Relaxed structures from a DFT study of these cases:
- the reaction Zr* + TMEDA(g) → Zr(TMEDA)* (TMEDA = tetramethylethylenediamine) at the added Zr atom (originally bonded to 6 F) on β-ZrF4(100) with one added ZrF4 unit
- the reaction Zr(TMEDA)* + 4 F* → ZrF4(TMEDA)(g) (TMEDA = tetramethylethylenediamine) at the added Zr atom (originally bonded to 6 F) on β-ZrF4(100) with one added ZrF4 unit
- the reaction Zr* + 4 F* → ZrF4(g) at the added Zr atom (originally bonded to 6 F) on β-ZrF4(100) with one added ZrF4 unit
- the reaction Zr* + 4 F* + TMEDA(g) → ZrF4(TMEDA)(g) (TMEDA = tetramethylethylenediamine) at the added Zr atom (originally bonded to 6 F) on β-ZrF4(100) with one added ZrF4 unit
- the etch reaction ZrF4(s) + TMEDA(g) → ZrF4(TMEDA)(g) (TMEDA = tetramethylethylenediamine) of bulk ZrF4 (C2/c)
- the added Zr atom (originally bonded to 6 F) carrying 1 TMEDA (TMEDA = tetramethylethylenediamine) on β-ZrF4(100) with one added ZrF4 unit

They can include metastable forms and reference structures, such as a clean host or a free molecule. Learned potentials proposed many of the starting structures, and made any amorphous part.

A slab (C6F132H16N2Zr33), relaxed in r2SCAN+rVV10 with the first 54 atoms held:
189
Lattice="12.5928 0 0 3.1541 12.1914 0 0 0 35" pbc="T T F"
F 8.293 0.229 6.013
F 3.203 1.425 6
F 3.574 6.325 6.014
F 11.076 7.521 6
F 10.513 4.226 6.604
F 6.764 6.041 6.618
F 5.794 10.322 6.604
F 14.638 12.137 6.617
F 1.495 4.386 6.896
F 9.369 10.482 6.896
F 5.878 0.895 7.079
F 13.751 6.991 7.079
F 4.005 3.724 7.285
F 11.879 9.819 7.285
Zr 4.113 1.719 7.613
Zr 2.83 5.574 7.57
Zr 11.987 7.815 7.613
Zr 10.704 11.67 7.57
F 10.845 2.102 8.087
F 6.126 8.197 8.088
F 8.74 5.354 8.188
F 4.021 11.45 8.188
F 11.486 5.972 8.32
F 6.767 12.068 8.32
F 4.787 5.819 8.4
F 12.66 11.915 8.4
Zr 11.532 0.152 8.48
Zr 10.416 4.125 8.471
Zr 6.812 6.248 8.48
Zr 5.697 10.221 8.471
F 7.436 0.999 9.049
F 2.662 2.151 9
F 2.717 7.094 9.049
F 10.536 8.247 9.001
F 0.376 1.393 9.327
F 5.309 2.244 9.284
F 8.855 3.015 9.265
F 12.305 3.808 9.312
F 6.688 4.335 9.289
F 8.249 7.488 9.327
F 13.182 8.34 9.285
F 4.135 9.111 9.265
F 7.586 9.904 9.312
F 14.561 10.431 9.289
F 2.225 4.56 9.396
F 10.1 10.656 9.396
F 10.72 0.757 10.428
Zr 7.088 2.545 10.386
Zr 1.327 2.974 10.4
F 10.132 5.055 10.414
F 6.001 6.853 10.428
Zr 2.369 8.641 10.386
Zr 9.201 9.069 10.4
F 5.413 11.15 10.414
F 6.156 0.956 11.405
F 14.045 7.052 11.427
F 11.009 9.476 11.419
F 1.848 1.198 11.453
F 8.629 1.62 11.498
F 3.116 3.37 11.458
F 8.041 4.031 11.479
F 9.711 7.298 11.468
F 3.919 7.733 11.51
F 3.324 10.132 11.476
F 12.293 2.442 11.568
F 5.633 3.48 11.564
F 13.401 4.627 11.559
F 7.562 8.547 11.552
F 13.511 9.573 11.56
F 8.69 10.726 11.558
F 12.22 0.078 12.343
F 7.493 6.165 12.339
Zr 4.672 11.483 12.341
Zr 10.605 1.458 12.364
F 10.309 3.48 12.355
Zr 9.386 5.388 12.35
Zr 5.901 7.557 12.362
F 5.592 9.581 12.38
F 5.076 5.701 12.778
F 11.383 5.694 12.765
F 6.675 11.802 12.769
F 12.978 11.785 12.794
Zr 12.145 9.914 13.149
F 10.581 11.351 13.119
F 4.568 1.801 13.191
Zr 4.288 3.819 13.155
F 2.679 5.19 13.171
Zr 13.381 5.995 13.172
F 12.443 7.897 13.2
Zr 8.69 12.113 13.155
F 6.894 1.404 13.822
F 2.211 7.413 13.83
F 10.355 8.972 13.762
F 2.555 2.842 13.9
F 1.492 0.613 13.974
F 9.336 1.818 14.012
F 13.027 4.063 14.043
F 8.711 4.283 14.045
F 9.362 6.696 14.015
F 4.649 7.907 14.03
F 7.145 7.915 14.037
F 14.088 9.759 14.047
F 8.315 10.235 14.042
F 11.818 1.815 14.065
F 6.215 3.715 14.076
F 3.963 10.384 14.055
Zr 0.977 2.324 15.09
Zr 7.807 2.727 15.11
F 4.092 4.424 15.129
F 12.834 6.299 15.112
Zr 8.889 8.467 15.092
Zr 3.064 8.776 15.052
F 11.913 10.514 15.102
F 5.014 0.259 15.156
F 8.012 0.753 15.938
F 10.774 7.776 15.941
F 2.767 1.467 16.079
F 3.474 6.903 16.066
F 13.977 8.276 16.202
F 7.26 9.225 16.181
F 0.367 0.735 16.29
F 6.113 2.346 16.325
F 12.041 3.073 16.334
F 1.856 3.768 16.302
F 7.478 4.453 16.295
F 9.687 9.999 16.269
F 15.211 10.376 16.31
F 4.659 9.085 16.432
F 9.404 2.835 16.462
F 8.37 7.014 16.481
F 13.298 11.846 16.768
Zr 3.313 5.089 17.041
Zr 4.546 1.185 17.071
F 5.383 5.459 17.108
Zr 11.209 11.243 17.102
F 11.463 5.482 17.248
Zr 12.404 7.299 17.167
F 6.749 11.498 17.233
F 14.054 5.947 17.306
F 12.205 9.466 17.432
F 6.203 0.023 17.514
F 4.044 3.177 17.502
Zr 15.062 11.825 17.717
Zr 6.017 9.692 17.844
Zr 7.283 5.807 17.861
Zr 10.777 3.578 17.971
F 9.194 4.992 18.045
F 6.206 7.601 17.964
F 4.387 11.144 18.062
F 11.49 1.496 18.303
F 10.661 7.638 18.534
F 8.623 0.041 18.649
F 7.921 9.536 18.654
F 10.286 10.229 18.831
F 4.278 1.086 18.947
F 3.47 5.403 18.896
F 13.109 7.511 18.943
F 12.257 3.904 19.137
F 6.779 4.747 19.343
F 8.259 7.023 19.326
F 14.548 10.931 19.308
F 9.689 2.924 19.396
F 5.474 9.466 19.644
Zr 9.435 8.688 19.831
H 12.299 10.654 20.126
H 9.967 5.312 20.208
H 11.59 6.062 20.229
H 12.628 8.961 20.487
H 10.394 11.727 20.727
C 10.725 5.786 20.825
C 12.267 9.899 20.902
F 8.221 9.137 21.253
N 10.135 6.991 21.45
N 10.87 9.783 21.396
H 8.193 6.163 21.534
H 11.035 5.076 21.598
C 10.356 11.151 21.648
H 12.921 10.215 21.721
H 12.12 7.469 21.912
H 9.333 11.094 22.014
C 8.941 6.555 22.219
C 11.139 7.566 22.379
H 10.987 11.644 22.395
C 10.832 9.014 22.658
H 8.513 7.392 22.763
H 9.236 5.765 22.917
H 9.835 9.127 23.086
H 11.16 6.984 23.307
H 11.558 9.432 23.366

A slab (C6F132H16N2Zr33), relaxed in r2SCAN+rVV10 with the first 54 atoms held:
189
Lattice="12.5928 0 0 3.1541 12.1914 0 0 0 35" pbc="T T F"
F 8.293 0.229 6.013
F 3.203 1.425 6
F 3.574 6.325 6.014
F 11.076 7.521 6
F 10.513 4.226 6.604
F 6.764 6.041 6.618
F 5.794 10.322 6.604
F 14.638 12.137 6.617
F 1.495 4.386 6.896
F 9.369 10.482 6.896
F 5.878 0.895 7.079
F 13.751 6.991 7.079
F 4.005 3.724 7.285
F 11.879 9.819 7.285
Zr 4.113 1.719 7.613
Zr 2.83 5.574 7.57
Zr 11.987 7.815 7.613
Zr 10.704 11.67 7.57
F 10.845 2.102 8.087
F 6.126 8.197 8.088
F 8.74 5.354 8.188
F 4.021 11.45 8.188
F 11.486 5.972 8.32
F 6.767 12.068 8.32
F 4.787 5.819 8.4
F 12.66 11.915 8.4
Zr 11.532 0.152 8.48
Zr 10.416 4.125 8.471
Zr 6.812 6.248 8.48
Zr 5.697 10.221 8.471
F 7.436 0.999 9.049
F 2.662 2.151 9
F 2.717 7.094 9.049
F 10.536 8.247 9.001
F 0.376 1.393 9.327
F 5.309 2.244 9.284
F 8.855 3.015 9.265
F 12.305 3.808 9.312
F 6.688 4.335 9.289
F 8.249 7.488 9.327
F 13.182 8.34 9.285
F 4.135 9.111 9.265
F 7.586 9.904 9.312
F 14.561 10.431 9.289
F 2.225 4.56 9.396
F 10.1 10.656 9.396
F 10.72 0.757 10.428
Zr 7.088 2.545 10.386
Zr 1.327 2.974 10.4
F 10.132 5.055 10.414
F 6.001 6.853 10.428
Zr 2.369 8.641 10.386
Zr 9.201 9.069 10.4
F 5.413 11.15 10.414
F 6.19 0.955 11.428
F 1.835 1.188 11.447
F 14.054 7.065 11.448
F 11.016 9.465 11.413
F 8.635 1.638 11.486
F 3.095 3.339 11.488
F 8.032 4.051 11.463
F 13.388 4.639 11.538
F 9.708 7.299 11.458
F 3.924 7.742 11.509
F 3.319 10.142 11.476
F 12.29 2.447 11.565
F 5.624 3.49 11.551
F 7.557 8.552 11.565
F 13.513 9.566 11.565
F 8.681 10.725 11.557
Zr 9.384 5.391 12.341
Zr 4.666 11.483 12.343
F 12.219 0.087 12.368
Zr 10.609 1.463 12.362
F 10.305 3.487 12.366
F 7.488 6.184 12.362
Zr 5.898 7.56 12.375
F 5.58 9.584 12.403
F 5.077 5.701 12.765
F 11.387 5.697 12.764
F 6.668 11.795 12.76
F 12.976 11.779 12.75
F 4.594 1.791 13.139
F 2.673 5.16 13.132
Zr 12.152 9.919 13.146
F 10.573 11.335 13.093
Zr 4.297 3.818 13.159
Zr 13.386 5.983 13.177
F 12.469 7.903 13.247
Zr 8.678 12.097 13.161
F 10.364 8.985 13.753
F 6.873 1.311 13.939
F 2.23 7.369 13.891
F 1.517 0.647 13.96
F 9.296 1.789 13.961
F 13.08 3.995 14.002
F 8.657 4.302 14.007
F 9.364 6.708 13.986
F 4.626 7.905 14.033
F 11.799 1.847 14.076
F 2.673 2.818 14.05
F 6.208 3.673 14.067
F 7.128 7.943 14.092
F 14.117 9.775 14.054
F 8.294 10.222 14.062
F 3.943 10.418 14.08
F 4.877 0.259 15.149
Zr 0.98 2.304 15.116
Zr 7.827 2.726 15.106
F 4.12 4.596 15.092
F 12.825 6.198 15.104
Zr 8.916 8.451 15.094
Zr 3.056 8.796 15.08
F 11.971 10.617 15.076
F 10.776 7.754 15.878
F 8.147 0.872 16.086
F 13.887 8.24 16.111
F 0.218 0.66 16.166
F 9.557 3.042 16.198
F 3.507 7.046 16.218
F 9.767 10.048 16.158
F 2.646 1.396 16.25
F 6.093 2.314 16.279
F 1.891 3.808 16.269
F 7.46 4.381 16.343
F 4.827 9.211 16.298
F 12.14 3.064 16.445
F 8.374 6.914 16.419
F 7.458 9.202 16.412
F 15.226 10.22 16.541
F 13.352 11.865 16.875
Zr 3.326 5.129 17.023
Zr 4.543 1.192 17.065
F 5.399 5.499 17.086
Zr 11.237 11.239 17.098
Zr 12.374 7.27 17.17
F 11.471 5.43 17.255
F 14.069 5.966 17.334
F 4.063 3.199 17.405
F 12.179 9.458 17.387
F 6.879 11.46 17.376
F 6.235 0.045 17.476
Zr 15.123 11.843 17.801
Zr 7.294 5.779 17.851
Zr 6.002 9.688 17.878
Zr 10.731 3.516 17.966
F 6.255 7.604 17.985
F 4.5 11.296 18.019
F 9.171 4.923 18.145
F 11.759 1.548 18.424
F 10.54 7.619 18.37
F 10.131 10.117 18.712
F 9.378 2.463 18.8
F 11.76 12.02 18.759
F 3.502 5.335 18.891
F 13.021 7.565 18.926
F 4.357 1.186 18.961
F 7.626 9.559 19.217
F 8.289 6.98 19.294
F 6.699 4.797 19.36
F 4.958 9.305 19.433
F 14.65 11.023 19.437
F 11.666 4.043 19.532
Zr 9.471 8.58 19.83
H 9.416 11.957 20.024
H 11.546 11.103 20.591
H 6.136 8.295 20.822
H 7.951 11.434 20.852
H 6.663 6.607 20.977
F 10.768 7.876 21.034
C 9.014 11.622 20.975
N 9.727 10.394 21.403
C 6.634 7.577 21.464
C 11.169 10.725 21.536
H 6.004 0.219 21.721
N 8.011 8.025 21.778
H 11.721 9.835 21.828
H 8.768 6.065 21.896
H 7.167 9.898 22.134
H 11.29 11.502 22.299
H 6.067 7.478 22.396
C 8.647 6.93 22.547
C 7.905 9.246 22.607
C 9.234 9.946 22.725
H 9.627 7.222 22.91
H 9.984 9.274 23.142
H 8.002 6.655 23.388
H 9.152 10.809 23.397
H 7.521 8.989 23.603

A slab (C6F132H16N2Zr33), relaxed in r2SCAN+rVV10 with the first 54 atoms held:
189
Lattice="12.5928 0 0 3.1541 12.1914 0 0 0 35" pbc="T T F"
F 8.293 0.229 6.013
F 3.203 1.425 6
F 3.574 6.325 6.014
F 11.076 7.521 6
F 10.513 4.226 6.604
F 6.764 6.041 6.618
F 5.794 10.322 6.604
F 14.638 12.137 6.617
F 1.495 4.386 6.896
F 9.369 10.482 6.896
F 5.878 0.895 7.079
F 13.751 6.991 7.079
F 4.005 3.724 7.285
F 11.879 9.819 7.285
Zr 4.113 1.719 7.613
Zr 2.83 5.574 7.57
Zr 11.987 7.815 7.613
Zr 10.704 11.67 7.57
F 10.845 2.102 8.087
F 6.126 8.197 8.088
F 8.74 5.354 8.188
F 4.021 11.45 8.188
F 11.486 5.972 8.32
F 6.767 12.068 8.32
F 4.787 5.819 8.4
F 12.66 11.915 8.4
Zr 11.532 0.152 8.48
Zr 10.416 4.125 8.471
Zr 6.812 6.248 8.48
Zr 5.697 10.221 8.471
F 7.436 0.999 9.049
F 2.662 2.151 9
F 2.717 7.094 9.049
F 10.536 8.247 9.001
F 0.376 1.393 9.327
F 5.309 2.244 9.284
F 8.855 3.015 9.265
F 12.305 3.808 9.312
F 6.688 4.335 9.289
F 8.249 7.488 9.327
F 13.182 8.34 9.285
F 4.135 9.111 9.265
F 7.586 9.904 9.312
F 14.561 10.431 9.289
F 2.225 4.56 9.396
F 10.1 10.656 9.396
F 10.72 0.757 10.428
Zr 7.088 2.545 10.386
Zr 1.327 2.974 10.4
F 10.132 5.055 10.414
F 6.001 6.853 10.428
Zr 2.369 8.641 10.386
Zr 9.201 9.069 10.4
F 5.413 11.15 10.414
F 6.196 0.962 11.443
F 10.992 9.468 11.442
F 1.818 1.186 11.45
F 8.64 1.643 11.486
F 3.106 3.315 11.471
F 5.622 3.489 11.547
F 8.03 4.053 11.461
F 14.091 7.058 11.467
F 9.707 7.299 11.456
F 3.932 7.749 11.508
F 13.501 9.583 11.531
F 3.315 10.146 11.477
F 8.686 10.746 11.531
F 12.28 2.449 11.557
F 13.383 4.626 11.561
F 7.56 8.557 11.569
Zr 9.384 5.394 12.344
Zr 4.664 11.48 12.347
F 12.211 0.087 12.393
Zr 10.609 1.466 12.361
F 10.301 3.492 12.377
F 7.494 6.192 12.358
Zr 5.898 7.56 12.372
F 5.581 9.584 12.406
F 11.39 5.701 12.744
F 6.667 11.808 12.745
F 12.964 11.782 12.736
F 5.086 5.699 12.762
Zr 4.295 3.816 13.146
F 2.678 5.155 13.078
F 4.601 1.792 13.173
Zr 13.38 5.984 13.193
F 12.514 7.905 13.173
Zr 12.174 9.917 13.151
F 10.561 11.291 13.151
Zr 8.678 12.083 13.165
F 10.454 8.924 13.834
F 6.891 1.297 13.934
F 1.515 0.642 13.966
F 9.309 1.783 13.967
F 2.646 2.827 14.022
F 8.636 4.314 14.007
F 9.377 6.723 13.989
F 2.219 7.27 14.015
F 4.598 7.894 14.02
F 14.18 9.719 13.986
F 8.252 10.142 13.953
F 11.823 1.896 14.066
F 6.207 3.677 14.063
F 13.102 4.077 14.101
F 7.092 7.921 14.11
F 3.966 10.419 14.09
F 4.882 0.189 15.136
Zr 0.991 2.291 15.129
Zr 7.822 2.722 15.103
F 4.102 4.614 15.074
F 12.609 6.325 15.093
Zr 8.89 8.468 15.086
Zr 3.079 8.792 15.097
F 12.107 10.616 15.078
F 9.781 10.232 15.885
F 8.175 0.899 16.122
F 9.591 3.106 16.137
F 10.592 7.794 16.134
F 13.892 8.275 16.1
F 0.203 0.666 16.18
F 2.659 1.357 16.216
F 6.058 2.284 16.21
F 1.931 3.722 16.314
F 8.263 6.85 16.331
F 3.547 7.081 16.289
F 4.869 9.239 16.275
F 7.439 4.311 16.411
F 12.149 3.081 16.461
F 7.545 9.202 16.486
F 15.238 10.247 16.53
Zr 3.334 5.115 17.012
F 13.324 11.876 17.003
Zr 4.541 1.17 17.069
F 5.394 5.478 17.125
F 14.048 5.915 17.115
Zr 12.393 7.278 17.142
Zr 11.202 11.221 17.081
F 4.095 3.195 17.406
F 11.478 5.451 17.37
F 12.159 9.422 17.374
F 6.883 11.434 17.358
F 6.247 0.089 17.49
Zr 15.136 11.836 17.837
Zr 10.711 3.474 17.942
Zr 7.301 5.782 17.858
Zr 5.995 9.681 17.901
F 6.248 7.599 17.984
F 4.516 11.296 18.036
F 9.162 4.88 18.183
F 9.858 9.933 18.285
F 11.806 1.548 18.445
F 9.357 2.324 18.633
F 10.826 7.637 18.745
F 13.333 7.535 18.791
F 4.281 1.167 18.947
F 3.382 5.334 18.887
F 11.636 11.69 18.866
F 8.363 7.038 19.204
F 7.553 9.565 19.282
F 6.712 4.869 19.418
F 4.911 9.263 19.42
F 14.712 11 19.475
F 11.543 3.957 19.593
Zr 9.449 8.716 19.819
H 11.799 6.256 20.408
H 12.615 8.421 20.541
H 6.12 7.956 20.741
F 9.838 10.226 20.933
H 10.201 5.805 20.989
H 7 6.452 21.085
C 11.113 6.345 21.242
C 6.733 7.432 21.469
N 10.84 7.781 21.495
C 12.13 8.516 21.509
H 6.941 10.061 21.604
H 11.947 9.564 21.734
N 7.953 8.22 21.763
H 11.568 5.89 22.127
H 12.786 8.082 22.272
C 7.508 9.507 22.349
H 6.151 7.306 22.389
H 8.731 6.415 22.475
H 8.359 10.109 22.652
C 8.753 7.468 22.759
C 10.175 7.967 22.806
H 10.205 9.031 23.04
H 6.864 9.308 23.212
H 10.741 7.433 23.579
H 8.287 7.546 23.749

A slab (C6F132H16N2Zr33), relaxed in r2SCAN+rVV10 with the first 54 atoms held:
189
Lattice="12.5928 0 0 3.1541 12.1914 0 0 0 35" pbc="T T F"
F 8.293 0.229 6.013
F 3.203 1.425 6
F 3.574 6.325 6.014
F 11.076 7.521 6
F 10.513 4.226 6.604
F 6.764 6.041 6.618
F 5.794 10.322 6.604
F 14.638 12.137 6.617
F 1.495 4.386 6.896
F 9.369 10.482 6.896
F 5.878 0.895 7.079
F 13.751 6.991 7.079
F 4.005 3.724 7.285
F 11.879 9.819 7.285
Zr 4.113 1.719 7.613
Zr 2.83 5.574 7.57
Zr 11.987 7.815 7.613
Zr 10.704 11.67 7.57
F 10.845 2.102 8.087
F 6.126 8.197 8.088
F 8.74 5.354 8.188
F 4.021 11.45 8.188
F 11.486 5.972 8.32
F 6.767 12.068 8.32
F 4.787 5.819 8.4
F 12.66 11.915 8.4
Zr 11.532 0.152 8.48
Zr 10.416 4.125 8.471
Zr 6.812 6.248 8.48
Zr 5.697 10.221 8.471
F 7.436 0.999 9.049
F 2.662 2.151 9
F 2.717 7.094 9.049
F 10.536 8.247 9.001
F 0.376 1.393 9.327
F 5.309 2.244 9.284
F 8.855 3.015 9.265
F 12.305 3.808 9.312
F 6.688 4.335 9.289
F 8.249 7.488 9.327
F 13.182 8.34 9.285
F 4.135 9.111 9.265
F 7.586 9.904 9.312
F 14.561 10.431 9.289
F 2.225 4.56 9.396
F 10.1 10.656 9.396
F 10.72 0.757 10.428
Zr 7.088 2.545 10.386
Zr 1.327 2.974 10.4
F 10.132 5.055 10.414
F 6.001 6.853 10.428
Zr 2.369 8.641 10.386
Zr 9.201 9.069 10.4
F 5.413 11.15 10.414
F 6.212 0.958 11.445
F 1.837 1.184 11.438
F 14.031 7.041 11.414
F 9.699 7.291 11.449
F 10.999 9.445 11.447
F 8.645 1.643 11.487
F 3.072 3.341 11.523
F 5.62 3.496 11.546
F 8.028 4.05 11.475
F 13.386 4.644 11.531
F 3.902 7.737 11.508
F 7.536 8.559 11.508
F 3.302 10.156 11.478
F 12.293 2.448 11.566
F 13.5 9.533 11.574
F 8.684 10.722 11.574
Zr 4.67 11.495 12.339
F 12.22 0.095 12.399
Zr 10.607 1.459 12.373
F 10.303 3.483 12.374
Zr 9.382 5.387 12.356
F 7.484 6.184 12.376
Zr 5.898 7.566 12.356
F 5.551 9.585 12.364
F 12.969 11.767 12.742
F 5.078 5.705 12.758
F 11.402 5.684 12.784
F 6.666 11.779 12.771
F 4.597 1.79 13.118
Zr 13.411 5.986 13.132
F 10.579 11.325 13.1
Zr 4.328 3.82 13.181
F 2.685 5.164 13.156
Zr 12.131 9.911 13.163
Zr 8.677 12.093 13.184
F 12.467 7.889 13.272
F 2.241 7.413 13.808
F 9.381 6.73 13.945
F 10.373 8.966 13.859
F 1.537 0.687 13.959
F 6.861 1.272 14.005
F 9.294 1.765 13.973
F 13.112 4.012 14.003
F 4.648 7.912 14.036
F 7.145 8.084 13.958
F 14.128 9.811 14.031
F 11.815 1.886 14.083
F 2.728 2.836 14.131
F 6.243 3.647 14.07
F 8.683 4.292 14.052
F 8.341 10.258 14.116
F 3.983 10.439 14.092
Zr 3.067 8.815 15.035
Zr 1.002 2.331 15.134
F 4.185 4.61 15.099
F 12.898 6.206 15.118
F 11.964 10.586 15.108
F 4.775 0.29 15.153
Zr 7.845 2.708 15.16
Zr 8.833 8.408 15.16
F 7.861 6.695 15.907
F 10.695 7.582 15.924
F 13.876 8.27 16.03
F 0.199 0.645 16.134
F 8.139 0.832 16.137
F 3.412 7.021 16.14
F 9.63 2.956 16.219
F 9.758 9.963 16.196
F 2.59 1.474 16.348
F 6.077 2.266 16.278
F 1.898 4 16.276
F 7.307 9.227 16.317
F 4.76 9.14 16.367
F 12.23 3.019 16.503
F 7.498 4.248 16.474
F 15.218 10.234 16.494
F 13.312 11.792 16.899
Zr 3.421 5.173 17.049
F 5.438 5.64 17.04
Zr 12.379 7.208 16.99
Zr 4.536 1.193 17.082
F 11.589 5.34 17.075
Zr 11.216 11.166 17.122
F 4.091 3.234 17.401
F 12.23 9.347 17.381
F 6.858 11.473 17.408
F 9.359 12.156 17.461
F 14.064 6.218 17.616
Zr 7.438 5.906 17.824
F 8.899 7.829 17.751
Zr 15.111 11.839 17.767
Zr 5.974 9.697 17.902
Zr 10.755 3.545 17.96
F 9.344 5.105 17.963
F 4.491 11.333 17.998
F 6.313 7.644 18.138
F 11.622 1.52 18.411
F 11.328 7.393 18.671
F 10.206 9.932 18.69
F 11.713 11.986 18.771
F 9.352 2.696 18.924
F 3.551 5.376 18.919
F 4.393 1.212 18.978
F 6.721 4.671 19.073
F 7.559 9.59 19.283
F 11.834 4.074 19.432
F 4.81 9.308 19.369
F 14.648 10.951 19.375
F 8.275 6.629 19.674
Zr 9.345 8.416 19.754
H 9.514 11.841 19.895
H 11.595 10.823 20.505
H 8.03 11.474 20.77
H 5.97 8.451 20.85
C 9.108 11.567 20.861
H 6.414 6.738 20.989
F 10.556 7.698 21.044
N 9.713 10.292 21.313
C 6.439 7.706 21.482
C 11.176 10.506 21.453
H 6.189 0.169 21.579
N 7.839 8.085 21.78
H 11.647 9.585 21.785
H 8.444 6.087 22.018
H 7.128 10.028 22.034
H 11.356 11.297 22.191
H 5.877 7.634 22.42
C 7.808 9.345 22.548
C 8.399 6.996 22.613
C 9.186 9.941 22.649
H 9.402 7.234 22.95
H 9.876 9.227 23.099
H 9.173 10.834 23.285
H 7.745 6.831 23.476
H 7.394 9.166 23.549

A molecule (C6F4H16N2Zr), relaxed in r2SCAN+rVV10:
29
C6F4H16N2Zr
Zr 0.529 -1.798 0.185
F 2.361 -2.369 0.408
F -0.694 -3.294 0.175
F 0.225 -1.192 2.028
F 0.56 -1.483 -1.753
N -1.455 -0.35 -0.043
C -2.469 -0.744 0.953
C -2.058 -0.456 -1.384
C -1.004 1.031 0.227
C 0.306 1.344 -0.472
N 1.411 0.499 0.028
C 2.531 0.531 -0.931
C 1.902 0.986 1.329
H -2.781 -1.768 0.751
H -2.034 -0.699 1.948
H -3.342 -0.082 0.894
H -2.959 0.166 -1.443
H -1.347 -0.156 -2.147
H -2.324 -1.495 -1.568
H -1.773 1.75 -0.087
H -0.885 1.126 1.307
H 0.214 1.156 -1.542
H 0.552 2.407 -0.341
H 3.332 -0.107 -0.558
H 2.909 1.554 -1.046
H 2.196 0.148 -1.891
H 1.098 1.002 2.059
H 2.331 1.99 1.22
H 2.668 0.304 1.694
